Relaxed structures from a DFT study of the aqueous cleavage of the Si-O bond of Si(NHSiH3)(OSiH3)(OH)-OSiH3 (a cluster model of silicon oxynitride) by HF; 3 further explicit waters

They can include metastable forms and fragments. Learned potentials proposed many of the starting structures.

The reactants' complex (1 F, 18 H, 1 N, 6 O and 4 Si atoms, singlet), relaxed in B3LYP-D4 in a continuum of water:
30
pbc="F F F"
O 1.686 -0.95 1.113
Si 0.126 -0.813 0.718
N -0.561 0.721 1.084
Si -1.964 1.383 0.269
O -0.637 -2.018 1.503
Si -1.937 -2.477 2.406
O -0.139 -1.028 -0.895
Si -0.817 -2.259 -1.795
F 3.662 0 -0.255
O 2.8 1.947 -1.246
O 0.811 0.982 -2.698
O 1.347 2.921 0.729
H 2.426 -0.555 0.575
H -0.528 0.956 2.08
H -1.567 1.949 -1.042
H -2.514 2.451 1.134
H -3.002 0.348 0.031
H -2.708 -1.279 2.818
H -1.45 -3.2 3.603
H -2.794 -3.371 1.594
H -0.771 -1.824 -3.207
H -2.216 -2.474 -1.363
H -0.033 -3.502 -1.609
H 3.262 0.967 -0.762
H 2.071 1.631 -1.861
H 2.309 2.399 -0.495
H 0.468 0.301 -2.084
H 0.087 1.624 -2.778
H 0.754 2.146 0.868
H 1.827 3.024 1.566

The products' complex (1 F, 18 H, 1 N, 6 O and 4 Si atoms, singlet), relaxed in B3LYP-D4 in a continuum of water:
30
pbc="F F F"
O 1.396 0.103 -1.074
Si 0.661 1.428 -0.464
N -1.004 1.257 -0.244
Si -1.967 1.498 1.18
O 1.301 1.932 0.931
Si 2.463 1.985 2.098
O 0.645 -1.975 0.412
Si 1.001 -2.046 2.031
F 0.996 2.546 -1.579
O 0.468 -0.654 -3.608
O -2.03 -0.466 -2.506
O -1.865 -2.115 -0.349
H 1.204 -0.739 -0.575
H -1.498 0.797 -1.02
H -3.391 1.437 0.772
H -1.675 2.819 1.788
H -1.728 0.462 2.218
H 3.287 3.2 1.901
H 1.793 2.036 3.417
H 3.316 0.777 2.006
H 0.773 -0.73 2.68
H 0.157 -3.067 2.699
H 2.433 -2.401 2.144
H -2.747 -0.568 -3.149
H 0.922 -0.373 -2.782
H 0.692 0.026 -4.261
H -1.972 -1.567 -1.168
H -1.186 -0.536 -3.021
H -2.128 -3.013 -0.602
H -0.319 -2.052 0.128

An intermediate (1 F, 18 H, 1 N, 6 O and 4 Si atoms, singlet), relaxed in B3LYP-D4 in a continuum of water:
30
pbc="F F F"
O 0.688 0.292 1.717
Si -0.586 0.486 0.624
N -1.566 -0.857 0.07
Si -1.786 -1.256 -1.611
O -0.864 2.029 0.045
Si -1.826 3.295 0.449
O 0.558 0.196 -0.731
Si 1.186 1.343 -1.743
F -1.669 0.743 1.961
O 1.892 -1.957 -0.429
O -0.03 -3.202 0.758
O 3.113 -0.85 1.522
H 0.406 0.379 2.639
H -2.412 -0.989 0.626
H -3.055 -2.022 -1.709
H -0.692 -2.109 -2.134
H -1.898 -0.063 -2.489
H -3.262 2.917 0.42
H -1.493 3.829 1.793
H -1.592 4.359 -0.558
H 0.175 1.906 -2.667
H 1.851 2.443 -1.003
H 2.216 0.642 -2.554
H 1.218 -2.569 0.041
H 0.121 -3.302 1.711
H 1.342 -1.105 -0.642
H -0.639 -2.424 0.667
H 2.522 -1.622 0.309
H 3.797 -0.214 1.262
H 2.284 -0.318 1.658

An intermediate (1 F, 18 H, 1 N, 6 O and 4 Si atoms, singlet), relaxed in B3LYP-D4 in a continuum of water:
30
pbc="F F F"
O 1.887 0.219 0.137
Si 0.595 0.192 -0.922
N -0.235 -1.283 -1.299
Si -1.921 -1.627 -1.011
O -0.524 0.321 0.649
Si -1.345 1.728 1.103
O -0.08 1.65 -1.322
Si -0.023 2.738 -2.556
F 1.596 0.115 -2.289
O 0.99 -3.132 0.649
O 2.199 0.236 2.866
O -0.004 -1.33 2.455
H 2.749 0.139 -0.298
H 0.109 -1.706 -2.163
H -2.312 -2.68 -1.981
H -2.79 -0.442 -1.218
H -2.158 -2.137 0.36
H -2.448 2.009 0.167
H -1.894 1.4 2.44
H -0.416 2.869 1.219
H -0.97 3.826 -2.216
H 1.342 3.299 -2.701
H -0.434 2.105 -3.833
H -0.34 -0.391 1.415
H 0.567 -4 0.568
H 0.621 -2.597 -0.091
H 2.122 0.343 1.888
H 1.97 1.103 3.235
H 0.793 -0.871 2.817
H 0.353 -2.094 1.935

An intermediate (1 F, 18 H, 1 N, 6 O and 4 Si atoms, singlet), relaxed in B3LYP-D4 in a continuum of water:
30
pbc="F F F"
O 1.079 0.917 1.061
Si 0.738 -0.014 -0.286
N 0.004 -1.578 -0.136
Si 0.829 -3.092 -0.387
O 0.906 0.698 -1.773
Si 2.009 0.736 -2.995
O -0.982 0.786 -0.273
Si -1.624 1.695 -1.543
F 2.307 -0.695 -0.307
O -0.453 2.561 2.655
O -2.234 0.66 1.877
O -0.961 -1.625 2.661
H 1.96 0.759 1.431
H -0.995 -1.609 -0.339
H 1.542 -3.176 -1.687
H -0.215 -4.149 -0.363
H 1.8 -3.366 0.699
H 2.286 -0.631 -3.498
H 3.276 1.361 -2.544
H 1.419 1.551 -4.082
H -1.739 0.874 -2.763
H -2.975 2.065 -1.061
H -0.833 2.919 -1.778
H -1.898 -0.183 2.275
H -1.74 1.376 2.349
H 0.171 2.028 2.107
H -1.549 0.714 0.627
H -0.085 2.543 3.551
H -1.491 -2.432 2.753
H -0.55 -1.694 1.769

An intermediate (1 F, 18 H, 1 N, 6 O and 4 Si atoms, singlet), relaxed in B3LYP-D4 in a continuum of water:
30
pbc="F F F"
O -0.129 2.074 0.116
Si -0.711 0.614 0.59
N 1.106 -0.226 0.528
Si 1.119 -2.027 0.584
O -1.149 -0.531 -0.56
Si -2.621 -1.224 -0.898
O -0.731 0.178 2.19
Si -1.838 0.214 3.408
F -2.307 1.219 0.66
O 2.647 0.475 -2.012
O 0.243 -0.269 -3.036
O 2.495 2.665 -0.387
H 0.833 2.239 -0.034
H 1.62 0.062 -0.322
H 2.378 -2.443 1.243
H -0.04 -2.511 1.356
H 1.088 -2.511 -0.809
H -3.297 -1.634 0.354
H -2.334 -2.419 -1.724
H -3.485 -0.296 -1.664
H -1.187 -0.382 4.6
H -2.245 1.604 3.725
H -3.04 -0.584 3.064
H 1.648 0.16 1.309
H 1.827 0.19 -2.489
H 3.312 -0.21 -2.176
H -0.242 -0.35 -2.188
H -0.196 0.458 -3.504
H 2.543 3.5 -0.877
H 2.688 1.962 -1.049
